Relaxed structures from a DFT study of an adlayer of NbCp on Si-terminated NbSi2(10-12)

They can include metastable forms and reference structures, such as a clean host or a free molecule. Learned potentials proposed many of the starting structures, and made any amorphous part.

A slab (C10H10Nb38Si80), relaxed in rev-vdW-DF2 with the first 60 atoms held:
138
Lattice="14.3393 0 0 -1.4309 14.2677 0 0 0 27.5" pbc="T T F"
Si 10.837 1.617 6
Si 6.56 2.243 6.037
Si -0.275 5.184 6
Si 9.787 5.81 6.037
Si 2.952 8.751 6
Si 13.014 9.377 6.037
Si 6.179 12.318 6
Si 1.902 12.944 6.037
Si 13.782 0.504 6.487
Si 2.67 4.071 6.487
Si 5.897 7.638 6.487
Si 9.124 11.205 6.487
Nb 8.364 0.541 6.881
Si 4.105 1.081 6.863
Nb 11.592 4.108 6.881
Si 7.332 4.648 6.863
Nb 0.479 7.675 6.881
Si 10.559 8.215 6.863
Nb 3.706 11.241 6.881
Si -0.553 11.782 6.863
Nb 0.284 2.986 7.313
Nb 3.511 6.553 7.313
Nb 6.738 10.12 7.313
Nb 9.965 13.687 7.313
Nb 1.702 0.082 7.744
Nb 4.929 3.648 7.744
Nb 8.156 7.215 7.744
Nb 11.384 10.782 7.744
Si 9.119 3.031 7.763
Si 12.346 6.598 7.763
Si 1.234 10.165 7.763
Si 4.461 13.732 7.763
Si 12.238 1.901 8.138
Si 1.126 5.468 8.138
Si 4.353 9.035 8.138
Si 7.58 12.602 8.138
Si 6.803 2.023 8.588
Si 2.526 2.649 8.626
Si 10.03 5.59 8.588
Si 5.753 6.216 8.626
Si 13.257 9.157 8.588
Si 8.981 9.783 8.626
Si 2.145 12.724 8.588
Si 12.208 13.35 8.626
Si 9.748 0.911 9.076
Si 12.975 4.478 9.076
Si 1.863 8.045 9.076
Si 5.09 11.611 9.076
Nb 4.331 0.947 9.47
Si 0.071 1.487 9.451
Nb 7.558 4.514 9.47
Si 3.298 5.054 9.451
Nb 10.785 8.081 9.47
Si 6.525 8.621 9.451
Nb -0.327 11.648 9.47
Si 9.753 12.188 9.451
Nb 10.589 3.393 9.901
Nb -0.523 6.959 9.901
Nb 2.704 10.526 9.901
Nb 5.931 14.093 9.901
Nb 12.011 0.476 10.307
Si 5.087 3.418 10.316
Nb 0.891 4.069 10.329
Si 8.314 6.985 10.319
Nb 4.126 7.609 10.307
Si 11.542 10.552 10.317
Nb 7.345 11.203 10.327
Si 0.429 14.118 10.319
Si 8.206 2.292 10.718
Si 11.452 5.869 10.73
Si 0.32 9.426 10.718
Si 3.568 13.003 10.73
Si 12.847 3.071 11.158
Si 5.964 5.983 11.224
Si 1.719 6.601 11.16
Si 4.962 10.204 11.157
Si 12.418 13.116 11.224
Si 8.172 13.735 11.163
Si 2.719 2.431 11.271
Si 9.173 9.566 11.27
Si 5.693 1.315 11.709
Si 8.938 4.886 11.708
Si 12.146 8.449 11.708
Si 1.053 12.018 11.71
Nb 0.312 1.373 12.024
Si 10.414 1.868 12.008
Nb 6.767 8.508 12.024
Si 2.529 9 12.007
Nb 3.55 4.951 12.052
Nb 10.004 12.086 12.052
Si 13.642 5.483 12.228
Si 5.76 12.614 12.231
Nb 3.344 0.197 12.413
Nb 6.575 3.77 12.416
Nb 9.798 7.332 12.413
Nb 13.031 10.904 12.418
Nb 7.951 0.892 12.884
Nb 11.169 4.417 12.87
Nb 0.063 8.027 12.882
Nb 3.284 11.551 12.87
Si 12.311 0.291 12.97
Si 1.138 3.94 12.953
Si 4.428 7.421 12.974
Si 7.594 11.069 12.951
Si 4.203 2.631 13.216
Si 7.384 6.219 13.208
Si 10.657 9.766 13.216
Si -0.5 13.352 13.208
Si 12.962 2.654 13.559
Si 2.008 6.499 13.576
Si 12.118 6.857 13.63
Si 5.075 9.79 13.556
Si 8.477 13.644 13.582
Si 4.234 13.99 13.629
Si 8.778 3.268 13.677
Si 0.9 10.393 13.683
Nb 10.687 1.82 14.602
Nb 2.801 8.92 14.601
H 4.928 7.48 16.38
H 9.922 13.658 16.439
C 11.11 0.446 16.537
H 13.128 1.425 16.485
H 2.429 6.455 16.501
C 4.008 8.047 16.509
C 12.047 1.522 16.551
C 2.689 7.51 16.552
H 8.873 0.44 16.742
C 9.806 0.998 16.721
C 11.316 2.737 16.735
C 1.774 8.59 16.746
C 3.911 9.457 16.694
H 4.742 10.157 16.728
C 9.934 2.405 16.844
H 11.739 3.735 16.796
H 0.694 8.509 16.83
C 2.536 9.793 16.84
H 9.119 3.109 16.987
H 2.136 10.791 16.993

A slab (C15H15Nb39Si80), relaxed in rev-vdW-DF2 with the first 60 atoms held:
149
Lattice="14.3393 0 0 -1.4309 14.2677 0 0 0 27.5" pbc="T T F"
Si 10.837 1.617 6
Si 6.56 2.243 6.037
Si -0.275 5.184 6
Si 9.787 5.81 6.037
Si 2.952 8.751 6
Si 13.014 9.377 6.037
Si 6.179 12.318 6
Si 1.902 12.944 6.037
Si 13.782 0.504 6.487
Si 2.67 4.071 6.487
Si 5.897 7.638 6.487
Si 9.124 11.205 6.487
Nb 8.364 0.541 6.881
Si 4.105 1.081 6.863
Nb 11.592 4.108 6.881
Si 7.332 4.648 6.863
Nb 0.479 7.675 6.881
Si 10.559 8.215 6.863
Nb 3.706 11.241 6.881
Si -0.553 11.782 6.863
Nb 0.284 2.986 7.313
Nb 3.511 6.553 7.313
Nb 6.738 10.12 7.313
Nb 9.965 13.687 7.313
Nb 1.702 0.082 7.744
Nb 4.929 3.648 7.744
Nb 8.156 7.215 7.744
Nb 11.384 10.782 7.744
Si 9.119 3.031 7.763
Si 12.346 6.598 7.763
Si 1.234 10.165 7.763
Si 4.461 13.732 7.763
Si 12.238 1.901 8.138
Si 1.126 5.468 8.138
Si 4.353 9.035 8.138
Si 7.58 12.602 8.138
Si 6.803 2.023 8.588
Si 2.526 2.649 8.626
Si 10.03 5.59 8.588
Si 5.753 6.216 8.626
Si 13.257 9.157 8.588
Si 8.981 9.783 8.626
Si 2.145 12.724 8.588
Si 12.208 13.35 8.626
Si 9.748 0.911 9.076
Si 12.975 4.478 9.076
Si 1.863 8.045 9.076
Si 5.09 11.611 9.076
Nb 4.331 0.947 9.47
Si 0.071 1.487 9.451
Nb 7.558 4.514 9.47
Si 3.298 5.054 9.451
Nb 10.785 8.081 9.47
Si 6.525 8.621 9.451
Nb -0.327 11.648 9.47
Si 9.753 12.188 9.451
Nb 10.589 3.393 9.901
Nb -0.523 6.959 9.901
Nb 2.704 10.526 9.901
Nb 5.931 14.093 9.901
Nb 12.011 0.479 10.313
Si 5.087 3.422 10.322
Nb 0.89 4.047 10.326
Si 8.316 6.976 10.318
Nb 4.122 7.607 10.315
Si 11.545 10.553 10.318
Nb 7.347 11.201 10.326
Si 0.425 14.124 10.321
Si 8.202 2.299 10.72
Si 11.429 5.864 10.73
Si 0.327 9.434 10.729
Si 3.561 13.011 10.723
Si 4.961 10.178 11.113
Si 8.181 13.738 11.129
Si 2.725 2.426 11.247
Si 12.839 3.052 11.226
Si 5.973 5.984 11.231
Si 1.726 6.616 11.221
Si 12.414 13.12 11.234
Si 9.186 9.564 11.262
Si 5.671 1.324 11.722
Si 8.921 4.873 11.73
Si 12.16 8.444 11.703
Si 1.042 12.022 11.717
Nb 0.318 1.382 12.042
Si 10.405 1.864 12.019
Nb 3.564 4.967 12.044
Si 13.604 5.424 12.012
Nb 6.786 8.505 12.009
Si 2.51 8.994 12.02
Nb 10.002 12.072 12.042
Si 5.748 12.624 12.214
Nb 3.334 0.199 12.413
Nb 6.568 3.77 12.427
Nb 9.796 7.334 12.426
Nb 13.03 10.9 12.425
Nb 3.288 11.554 12.842
Nb 7.94 0.891 12.858
Nb 11.174 4.419 12.888
Nb 0.059 7.988 12.882
Si 12.305 0.334 12.979
Si 1.188 4.012 12.986
Si 4.441 7.455 12.98
Si 7.559 11.074 12.952
Si 4.136 2.668 13.218
Si 7.376 6.229 13.224
Si 10.67 9.771 13.218
Si -0.525 13.363 13.216
Si 5.146 9.864 13.488
Si 8.366 13.526 13.508
Si 4.228 13.991 13.629
Si 12.954 2.756 13.719
Si 8.819 3.236 13.712
Si 1.94 6.454 13.722
Si 12.009 6.821 13.668
Si 0.911 10.369 13.682
Nb 10.614 1.59 14.609
Nb -0.462 5.348 14.588
Nb 2.92 9.024 14.606
H 8.277 13.232 16.206
H 10.928 13.759 16.179
H 5.321 10.322 16.26
C 11.565 0.208 16.383
H 5.115 7.629 16.369
C 4.405 9.756 16.417
C 8.736 14.205 16.364
C 4.3 8.339 16.497
H 0.173 3.066 16.585
C -0.102 4.117 16.624
H 1.9 5.096 16.577
C 0.819 5.201 16.611
C 3.116 10.313 16.644
C 9.472 1.139 16.687
H 11.987 4.112 16.704
C 12.918 4.662 16.706
C 0.064 6.414 16.678
H 0.454 7.423 16.661
H 2.869 11.371 16.652
H 8.395 1.257 16.756
C 11.741 1.569 16.753
C 13.027 6.073 16.752
H 12.199 6.775 16.817
C 2.95 8.018 16.808
H 12.697 2.049 16.917
C 10.449 2.147 16.941
C 2.21 9.236 16.894
H 2.579 7.021 17.006
H 10.227 3.166 17.249
H 1.161 9.348 17.155

A slab (C15H15Nb39Si80), relaxed in rev-vdW-DF2 with the first 60 atoms held:
149
Lattice="14.3393 0 0 -1.4309 14.2677 0 0 0 27.5" pbc="T T F"
Si 10.837 1.617 6
Si 6.56 2.243 6.037
Si -0.275 5.184 6
Si 9.787 5.81 6.037
Si 2.952 8.751 6
Si 13.014 9.377 6.037
Si 6.179 12.318 6
Si 1.902 12.944 6.037
Si 13.782 0.504 6.487
Si 2.67 4.071 6.487
Si 5.897 7.638 6.487
Si 9.124 11.205 6.487
Nb 8.364 0.541 6.881
Si 4.105 1.081 6.863
Nb 11.592 4.108 6.881
Si 7.332 4.648 6.863
Nb 0.479 7.675 6.881
Si 10.559 8.215 6.863
Nb 3.706 11.241 6.881
Si -0.553 11.782 6.863
Nb 0.284 2.986 7.313
Nb 3.511 6.553 7.313
Nb 6.738 10.12 7.313
Nb 9.965 13.687 7.313
Nb 1.702 0.082 7.744
Nb 4.929 3.648 7.744
Nb 8.156 7.215 7.744
Nb 11.384 10.782 7.744
Si 9.119 3.031 7.763
Si 12.346 6.598 7.763
Si 1.234 10.165 7.763
Si 4.461 13.732 7.763
Si 12.238 1.901 8.138
Si 1.126 5.468 8.138
Si 4.353 9.035 8.138
Si 7.58 12.602 8.138
Si 6.803 2.023 8.588
Si 2.526 2.649 8.626
Si 10.03 5.59 8.588
Si 5.753 6.216 8.626
Si 13.257 9.157 8.588
Si 8.981 9.783 8.626
Si 2.145 12.724 8.588
Si 12.208 13.35 8.626
Si 9.748 0.911 9.076
Si 12.975 4.478 9.076
Si 1.863 8.045 9.076
Si 5.09 11.611 9.076
Nb 4.331 0.947 9.47
Si 0.071 1.487 9.451
Nb 7.558 4.514 9.47
Si 3.298 5.054 9.451
Nb 10.785 8.081 9.47
Si 6.525 8.621 9.451
Nb -0.327 11.648 9.47
Si 9.753 12.188 9.451
Nb 10.589 3.393 9.901
Nb -0.523 6.959 9.901
Nb 2.704 10.526 9.901
Nb 5.931 14.093 9.901
Nb 12.009 0.478 10.317
Si 5.085 3.421 10.315
Nb 0.89 4.045 10.316
Si 8.322 6.984 10.324
Nb 4.123 7.61 10.316
Si 11.543 10.546 10.316
Nb 7.349 11.199 10.329
Si 0.422 14.127 10.322
Si 8.202 2.298 10.719
Si 11.435 5.862 10.734
Si 0.324 9.434 10.726
Si 3.561 13.011 10.726
Si 4.962 10.187 11.127
Si 8.178 13.737 11.136
Si 2.725 2.423 11.238
Si 12.839 3.052 11.225
Si 5.977 5.99 11.229
Si 1.726 6.614 11.212
Si 12.412 13.123 11.235
Si 9.184 9.557 11.27
Si 5.671 1.325 11.723
Si 8.927 4.88 11.712
Si 12.156 8.432 11.726
Si 1.046 12.027 11.706
Nb 0.311 1.381 12.044
Si 10.399 1.865 12.014
Nb 3.572 4.972 12.037
Si 13.616 5.42 12.022
Nb 6.78 8.503 12.013
Si 2.506 8.997 12.016
Nb 10.005 12.071 12.041
Si 5.747 12.625 12.216
Nb 3.334 0.201 12.414
Nb 6.558 3.771 12.418
Nb 9.809 7.328 12.439
Nb 13.024 10.902 12.417
Nb 7.944 0.893 12.866
Nb 11.166 4.415 12.889
Nb 0.067 7.991 12.878
Nb 3.285 11.551 12.851
Si 12.281 0.346 12.993
Si 1.238 3.966 12.956
Si 4.415 7.457 12.982
Si 7.561 11.079 12.957
Si 4.118 2.674 13.219
Si 7.391 6.226 13.22
Si 10.666 9.765 13.223
Si -0.514 13.362 13.212
Si 5.134 9.827 13.51
Si 8.403 13.541 13.521
Si 4.228 13.992 13.63
Si 12.927 2.743 13.718
Si 8.782 3.281 13.677
Si 1.952 6.467 13.701
Si 12.071 6.772 13.714
Si 0.878 10.391 13.659
Nb 10.53 1.659 14.606
Nb -0.348 5.227 14.594
Nb 2.875 9.098 14.605
H 1.706 3.389 16.085
H 8.316 0.278 16.343
C 0.916 4.097 16.326
H 3.888 11.485 16.332
H 9.282 13.272 16.285
C 10.554 0.07 16.438
H 5.461 9.271 16.37
C 9.289 0.735 16.499
H 13.463 2.785 16.494
C 13.882 3.783 16.528
C 1.078 5.495 16.531
H 2.024 6.024 16.499
C 4.379 9.293 16.477
C 3.551 10.462 16.478
C 11.572 1.031 16.694
C 3.548 8.167 16.738
H 12.636 0.815 16.755
C 9.528 2.1 16.793
C 13.186 4.99 16.837
C -0.199 6.05 16.837
H 3.893 7.139 16.825
C 2.218 10.05 16.756
H 1.352 10.702 16.838
C 10.934 2.289 16.909
H 8.771 2.872 16.907
C 2.214 8.641 16.913
H 12.126 5.109 17.043
H -0.434 7.093 17.028
H 11.417 3.224 17.158
H 1.345 8.042 17.15

A slab (C15H15Nb39Si80), relaxed in rev-vdW-DF2 with the first 60 atoms held:
149
Lattice="14.3393 0 0 -1.4309 14.2677 0 0 0 27.5" pbc="T T F"
Si 10.837 1.617 6
Si 6.56 2.243 6.037
Si -0.275 5.184 6
Si 9.787 5.81 6.037
Si 2.952 8.751 6
Si 13.014 9.377 6.037
Si 6.179 12.318 6
Si 1.902 12.944 6.037
Si 13.782 0.504 6.487
Si 2.67 4.071 6.487
Si 5.897 7.638 6.487
Si 9.124 11.205 6.487
Nb 8.364 0.541 6.881
Si 4.105 1.081 6.863
Nb 11.592 4.108 6.881
Si 7.332 4.648 6.863
Nb 0.479 7.675 6.881
Si 10.559 8.215 6.863
Nb 3.706 11.241 6.881
Si -0.553 11.782 6.863
Nb 0.284 2.986 7.313
Nb 3.511 6.553 7.313
Nb 6.738 10.12 7.313
Nb 9.965 13.687 7.313
Nb 1.702 0.082 7.744
Nb 4.929 3.648 7.744
Nb 8.156 7.215 7.744
Nb 11.384 10.782 7.744
Si 9.119 3.031 7.763
Si 12.346 6.598 7.763
Si 1.234 10.165 7.763
Si 4.461 13.732 7.763
Si 12.238 1.901 8.138
Si 1.126 5.468 8.138
Si 4.353 9.035 8.138
Si 7.58 12.602 8.138
Si 6.803 2.023 8.588
Si 2.526 2.649 8.626
Si 10.03 5.59 8.588
Si 5.753 6.216 8.626
Si 13.257 9.157 8.588
Si 8.981 9.783 8.626
Si 2.145 12.724 8.588
Si 12.208 13.35 8.626
Si 9.748 0.911 9.076
Si 12.975 4.478 9.076
Si 1.863 8.045 9.076
Si 5.09 11.611 9.076
Nb 4.331 0.947 9.47
Si 0.071 1.487 9.451
Nb 7.558 4.514 9.47
Si 3.298 5.054 9.451
Nb 10.785 8.081 9.47
Si 6.525 8.621 9.451
Nb -0.327 11.648 9.47
Si 9.753 12.188 9.451
Nb 10.589 3.393 9.901
Nb -0.523 6.959 9.901
Nb 2.704 10.526 9.901
Nb 5.931 14.093 9.901
Nb 12.003 0.476 10.308
Si 5.104 3.431 10.336
Nb 0.883 4.037 10.332
Si 8.309 6.991 10.32
Nb 4.115 7.623 10.32
Si 11.544 10.559 10.312
Nb 7.351 11.206 10.322
Si 0.412 14.119 10.305
Si 8.216 2.288 10.717
Si 11.424 5.872 10.714
Si 0.34 9.44 10.722
Si 3.577 12.983 10.721
Si 2.803 2.428 11.071
Si 1.742 6.59 11.13
Si 12.842 3.033 11.237
Si 4.958 10.189 11.174
Si 12.411 13.133 11.241
Si 8.174 13.744 11.154
Si 5.957 6.02 11.262
Si 9.176 9.575 11.261
Si 5.694 1.345 11.653
Si 8.942 4.898 11.703
Si 12.165 8.46 11.696
Si 1.035 12.013 11.717
Si 10.409 1.859 12.019
Nb 3.558 4.882 12.038
Si 13.563 5.453 12.004
Nb 10.008 12.086 12.031
Nb 0.382 1.388 12.082
Nb 6.77 8.518 12.055
Si 2.552 9.011 12.204
Si 5.789 12.628 12.237
Nb 3.325 0.166 12.384
Nb 6.629 3.793 12.413
Nb 9.805 7.35 12.413
Nb 13.022 10.896 12.398
Nb 0.065 7.969 12.843
Nb 7.952 0.912 12.898
Nb 11.176 4.432 12.867
Nb 3.293 11.554 12.858
Si 12.328 0.376 12.97
Si 1.087 3.942 13.023
Si 4.371 7.383 12.95
Si 7.605 11.025 12.956
Si 7.459 6.203 13.225
Si 10.649 9.779 13.213
Si -0.526 13.315 13.223
Si 2.911 2.507 13.426
Si 1.908 6.282 13.521
Si 8.394 13.525 13.543
Si 4.991 9.795 13.582
Si 1.021 10.393 13.612
Si 8.872 3.269 13.697
Si 11.984 6.836 13.662
Si 4.143 13.87 13.684
Si 13.014 2.881 13.76
Nb 5.272 2.074 14.222
Nb 10.673 1.665 14.615
Nb -0.394 5.497 14.606
H 4.62 4.68 15.86
H 7.171 3.882 15.966
C 6.307 3.24 16.112
C 4.957 3.666 16.062
H 10.257 13.41 16.164
C 4.125 2.532 16.318
C 11.305 0.135 16.389
C 6.32 1.838 16.365
H 3.041 2.53 16.399
H 7.197 1.207 16.464
C 12.085 1.315 16.538
C 4.965 1.4 16.501
H 13.168 1.358 16.454
H 1.557 7.157 16.459
C 9.938 0.477 16.629
H 1.827 4.47 16.555
C 0.89 5.018 16.6
C 0.75 6.436 16.557
H 7.671 14.05 16.606
H 4.636 0.388 16.721
C -0.627 6.749 16.68
H 13.283 7.748 16.682
C 11.196 2.388 16.847
C -0.408 4.454 16.771
C 12.988 5.526 16.81
C 9.873 1.864 16.91
H 13.72 3.399 16.901
H 11.912 5.451 16.943
H 11.466 3.421 17.03
H 8.981 2.435 17.148

A slab (C15H15Nb39Si80), relaxed in rev-vdW-DF2 with the first 60 atoms held:
149
Lattice="14.3393 0 0 -1.4309 14.2677 0 0 0 27.5" pbc="T T F"
Si 10.837 1.617 6
Si 6.56 2.243 6.037
Si -0.275 5.184 6
Si 9.787 5.81 6.037
Si 2.952 8.751 6
Si 13.014 9.377 6.037
Si 6.179 12.318 6
Si 1.902 12.944 6.037
Si 13.782 0.504 6.487
Si 2.67 4.071 6.487
Si 5.897 7.638 6.487
Si 9.124 11.205 6.487
Nb 8.364 0.541 6.881
Si 4.105 1.081 6.863
Nb 11.592 4.108 6.881
Si 7.332 4.648 6.863
Nb 0.479 7.675 6.881
Si 10.559 8.215 6.863
Nb 3.706 11.241 6.881
Si -0.553 11.782 6.863
Nb 0.284 2.986 7.313
Nb 3.511 6.553 7.313
Nb 6.738 10.12 7.313
Nb 9.965 13.687 7.313
Nb 1.702 0.082 7.744
Nb 4.929 3.648 7.744
Nb 8.156 7.215 7.744
Nb 11.384 10.782 7.744
Si 9.119 3.031 7.763
Si 12.346 6.598 7.763
Si 1.234 10.165 7.763
Si 4.461 13.732 7.763
Si 12.238 1.901 8.138
Si 1.126 5.468 8.138
Si 4.353 9.035 8.138
Si 7.58 12.602 8.138
Si 6.803 2.023 8.588
Si 2.526 2.649 8.626
Si 10.03 5.59 8.588
Si 5.753 6.216 8.626
Si 13.257 9.157 8.588
Si 8.981 9.783 8.626
Si 2.145 12.724 8.588
Si 12.208 13.35 8.626
Si 9.748 0.911 9.076
Si 12.975 4.478 9.076
Si 1.863 8.045 9.076
Si 5.09 11.611 9.076
Nb 4.331 0.947 9.47
Si 0.071 1.487 9.451
Nb 7.558 4.514 9.47
Si 3.298 5.054 9.451
Nb 10.785 8.081 9.47
Si 6.525 8.621 9.451
Nb -0.327 11.648 9.47
Si 9.753 12.188 9.451
Nb 10.589 3.393 9.901
Nb -0.523 6.959 9.901
Nb 2.704 10.526 9.901
Nb 5.931 14.093 9.901
Nb 12.011 0.478 10.313
Si 5.087 3.422 10.322
Nb 0.89 4.046 10.325
Si 8.316 6.977 10.318
Nb 4.122 7.607 10.315
Si 11.545 10.553 10.318
Nb 7.347 11.2 10.326
Si 0.425 14.123 10.321
Si 8.202 2.299 10.72
Si 11.428 5.864 10.73
Si 0.326 9.433 10.73
Si 3.561 13.01 10.723
Si 4.961 10.179 11.116
Si 8.182 13.738 11.126
Si 2.725 2.425 11.247
Si 12.839 3.051 11.225
Si 5.973 5.984 11.231
Si 1.726 6.615 11.222
Si 12.414 13.12 11.234
Si 9.186 9.563 11.262
Si 5.67 1.324 11.722
Si 8.921 4.873 11.729
Si 12.159 8.443 11.704
Si 1.042 12.022 11.718
Nb 0.317 1.381 12.042
Si 10.405 1.862 12.019
Nb 3.563 4.966 12.044
Si 13.603 5.423 12.011
Nb 6.785 8.505 12.01
Si 2.508 8.993 12.019
Nb 10.002 12.072 12.041
Si 5.747 12.623 12.213
Nb 3.334 0.199 12.413
Nb 6.567 3.77 12.426
Nb 9.796 7.333 12.427
Nb 13.029 10.9 12.426
Nb 3.288 11.553 12.844
Nb 7.939 0.89 12.856
Nb 11.174 4.418 12.887
Nb 0.058 7.987 12.883
Si 12.303 0.327 12.983
Si 1.187 4.006 12.985
Si 4.438 7.451 12.978
Si 7.559 11.073 12.951
Si 4.135 2.668 13.218
Si 7.376 6.229 13.224
Si 10.669 9.77 13.218
Si -0.526 13.363 13.216
Si 5.139 9.855 13.492
Si 8.363 13.522 13.503
Si 4.228 13.99 13.629
Si 12.944 2.744 13.717
Si 8.818 3.237 13.709
Si 1.934 6.448 13.724
Si 12.01 6.819 13.671
Si 0.91 10.368 13.683
Nb 10.597 1.58 14.611
Nb -0.468 5.333 14.587
Nb 2.911 9.009 14.604
H 8.241 13.206 16.176
H 10.886 13.761 16.228
H 5.143 7.644 16.339
H 5.252 10.345 16.303
C 8.685 14.185 16.347
C 11.51 0.201 16.41
C 4.358 9.743 16.445
H 0.067 2.978 16.523
C 4.303 8.321 16.481
C -0.172 4.037 16.59
H 11.916 4.111 16.641
H 1.866 4.945 16.593
C 0.788 5.085 16.619
C 9.399 1.111 16.653
H 8.319 1.217 16.691
C 12.867 4.626 16.673
C 0.076 6.321 16.714
H 0.501 7.314 16.735
C 3.05 10.246 16.68
H 2.766 11.294 16.715
C 11.659 1.562 16.792
C 13.026 6.03 16.763
H 12.225 6.76 16.838
C 2.962 7.943 16.771
C 10.358 2.127 16.943
H 2.627 6.925 16.93
C 2.181 9.133 16.89
H 12.604 2.05 16.992
H 1.127 9.206 17.145
H 10.12 3.142 17.25

A slab (C20H20Nb40Si80), relaxed in rev-vdW-DF2 with the first 60 atoms held:
160
Lattice="14.3393 0 0 -1.4309 14.2677 0 0 0 27.5" pbc="T T F"
Si 10.837 1.617 6
Si 6.56 2.243 6.037
Si -0.275 5.184 6
Si 9.787 5.81 6.037
Si 2.952 8.751 6
Si 13.014 9.377 6.037
Si 6.179 12.318 6
Si 1.902 12.944 6.037
Si 13.782 0.504 6.487
Si 2.67 4.071 6.487
Si 5.897 7.638 6.487
Si 9.124 11.205 6.487
Nb 8.364 0.541 6.881
Si 4.105 1.081 6.863
Nb 11.592 4.108 6.881
Si 7.332 4.648 6.863
Nb 0.479 7.675 6.881
Si 10.559 8.215 6.863
Nb 3.706 11.241 6.881
Si -0.553 11.782 6.863
Nb 0.284 2.986 7.313
Nb 3.511 6.553 7.313
Nb 6.738 10.12 7.313
Nb 9.965 13.687 7.313
Nb 1.702 0.082 7.744
Nb 4.929 3.648 7.744
Nb 8.156 7.215 7.744
Nb 11.384 10.782 7.744
Si 9.119 3.031 7.763
Si 12.346 6.598 7.763
Si 1.234 10.165 7.763
Si 4.461 13.732 7.763
Si 12.238 1.901 8.138
Si 1.126 5.468 8.138
Si 4.353 9.035 8.138
Si 7.58 12.602 8.138
Si 6.803 2.023 8.588
Si 2.526 2.649 8.626
Si 10.03 5.59 8.588
Si 5.753 6.216 8.626
Si 13.257 9.157 8.588
Si 8.981 9.783 8.626
Si 2.145 12.724 8.588
Si 12.208 13.35 8.626
Si 9.748 0.911 9.076
Si 12.975 4.478 9.076
Si 1.863 8.045 9.076
Si 5.09 11.611 9.076
Nb 4.331 0.947 9.47
Si 0.071 1.487 9.451
Nb 7.558 4.514 9.47
Si 3.298 5.054 9.451
Nb 10.785 8.081 9.47
Si 6.525 8.621 9.451
Nb -0.327 11.648 9.47
Si 9.753 12.188 9.451
Nb 10.589 3.393 9.901
Nb -0.523 6.959 9.901
Nb 2.704 10.526 9.901
Nb 5.931 14.093 9.901
Nb 12.003 0.477 10.306
Si 5.102 3.44 10.341
Nb 0.882 4.048 10.339
Si 8.318 6.98 10.313
Nb 4.12 7.604 10.32
Si 11.543 10.557 10.314
Nb 7.348 11.2 10.327
Si 0.408 14.12 10.307
Si 8.213 2.292 10.72
Si 11.42 5.874 10.72
Si 0.327 9.434 10.731
Si 3.573 12.989 10.73
Si 2.8 2.439 11.067
Si 4.966 10.173 11.12
Si 8.176 13.736 11.135
Si 12.846 3.035 11.239
Si 5.977 6.006 11.229
Si 1.742 6.591 11.229
Si 12.412 13.139 11.239
Si 9.19 9.576 11.263
Si 5.68 1.349 11.659
Si 8.929 4.894 11.722
Si 12.155 8.456 11.698
Si 1.049 12.015 11.708
Si 10.405 1.851 12.02
Si 13.558 5.452 12.008
Nb 6.798 8.506 12.012
Si 2.502 8.963 12.016
Nb 10.006 12.08 12.039
Nb 0.389 1.393 12.081
Nb 3.578 4.912 12.058
Si 5.747 12.635 12.216
Nb 3.31 0.176 12.393
Nb 6.617 3.79 12.423
Nb 9.792 7.35 12.416
Nb 13.022 10.907 12.415
Nb 3.291 11.513 12.845
Nb 7.934 0.901 12.882
Nb 11.173 4.423 12.868
Nb 0.052 7.969 12.863
Si 12.342 0.354 12.969
Si 1.107 4.021 13.037
Si 4.437 7.365 13.003
Si 7.554 11.083 12.957
Si 7.395 6.224 13.228
Si 10.664 9.778 13.225
Si -0.525 13.329 13.229
Si 2.896 2.533 13.415
Si 5.112 9.758 13.488
Si 8.377 13.535 13.517
Si 8.883 3.238 13.709
Si 1.928 6.447 13.738
Si 11.98 6.84 13.667
Si 0.889 10.354 13.663
Si 4.124 13.854 13.686
Si 12.99 2.832 13.752
Nb 5.245 2.067 14.231
Nb 10.667 1.568 14.618
Nb -0.486 5.397 14.604
Nb 2.88 9.03 14.614
H 5.397 4.806 15.718
C 5.344 3.753 15.978
H 11.146 13.756 16.007
H 7.497 3.175 16.133
C 6.451 2.89 16.199
C 4.152 2.988 16.177
H 3.135 3.37 16.15
H 8.522 13.136 16.193
C 11.775 0.172 16.28
H 5.216 10.442 16.256
C 8.957 14.122 16.345
C 4.306 9.873 16.43
C 5.953 1.595 16.515
C 4.532 1.652 16.503
H 5.047 7.758 16.506
H 2.744 11.473 16.546
H 0.265 3.157 16.626
C -0.063 4.194 16.647
C 0.801 5.324 16.628
H 1.886 5.281 16.602
C 4.218 8.459 16.577
C 3.005 10.42 16.597
H 6.542 0.707 16.726
H 3.855 0.823 16.695
C 11.931 1.527 16.685
H 12.031 4.079 16.724
C 12.933 4.674 16.724
C -0.011 6.499 16.681
H 0.332 7.525 16.657
C 9.681 1.022 16.756
H 12.88 2.033 16.804
C 12.969 6.089 16.756
H 12.106 6.748 16.816
H 8.613 1.1 16.923
C 2.865 8.133 16.868
C 2.107 9.343 16.873
C 10.639 2.054 16.978
H 2.5 7.144 17.11
H 1.051 9.454 17.102
H 10.405 3.052 17.339
